Crystal record: FrGaO2 (I-42d)

This crystal was built from FrInO2 (I-42d; itself a constructed crystal) by replacing In by Ga.

How was it computed?
We optimised the atoms and lattice with plane-wave PBEsol in our DFT code, keeping the symmetry. For comparison we relaxed it with the hybrid HSE06 (our DFT code), the machine-learned potential PET-MAD-S 1.6+D3(BJ) and r2SCAN (our DFT code).

Computing times, on virtual CPUs of a shared AMD EPYC server
Method | k-points | One run
PBEsol (our DFT code) | 6×6×6 | 39 s on 1 CPU
r2SCAN (our DFT code) | 6×6×6 | 35 s on 1 CPU
TASK (VASP) | 6×6×6 | not given
r2SCAN0 (our DFT code) | 3×3×3 | 74 s on 1 CPU
HSE06 (our DFT code) | 3×3×3 | 59 s on 1 CPU
PET-MAD-S 1.6+D3(BJ) | n/a | under 1 s on 1 CPU
One run is the wall time to compute the 8-atom cell from scratch, at fixed geometry with those k-points, plus any analysis of its bands, orbitals and charges, which differs between methods. Semilocal runs correct the energies, forces and stresses of r2SCAN0 (our DFT code) and HSE06 (our DFT code) for a coarse k-mesh, and a single run's time leaves them out.

The HSE06 k-mesh is coarse, which can put its gap about 0.05 eV off.

What does the calculation predict?
Property | PBEsol | HSE06 | PET-MAD-S 1.6+D3(BJ) | r2SCAN
Band gap (eV) | 2.80 | 4.50 | n/a | 3.55
Formation energy (eV/atom) | −1.769 | −1.754 | n/a | −1.918
Volume per atom (Å³) | 18.12 | 18.53 | 18.60 | 18.53
Mean static permittivity | 13.8 | n/a | n/a | 13.1
Bulk modulus (GPa) | 74 | 72 | n/a | 75
Harmonic-mean electron mass (m_e) | 0.262 | 0.273 | n/a | 0.278
Harmonic-mean hole mass (m_e) | 2.32 | 2.48 | n/a | 2.46

In PBEsol the gap is direct; the valence edge is mainly O p. r2SCAN0 typically makes a semiconductor's gap 0.7 eV too wide. The hybrid r2SCAN0 in our DFT code disagrees on the band gap, giving 5.89 eV.

What is known of its stability?
At 0 K, PBEsol finds no imaginary vibration at the zone centre, though PET-MAD-S 1.6+D3(BJ) finds it unstable, with imaginary vibration at the zone centre (down to 53i cm⁻¹).

Where are the atoms?
Tetragonal, I-42d (No. 122), with a = 5.950 Å, c = 8.190 Å
O 8d (0.428, 1/4, 0.125)
Ga 4b (0, 0, 1/2)
Fr 4a (0, 0, 0)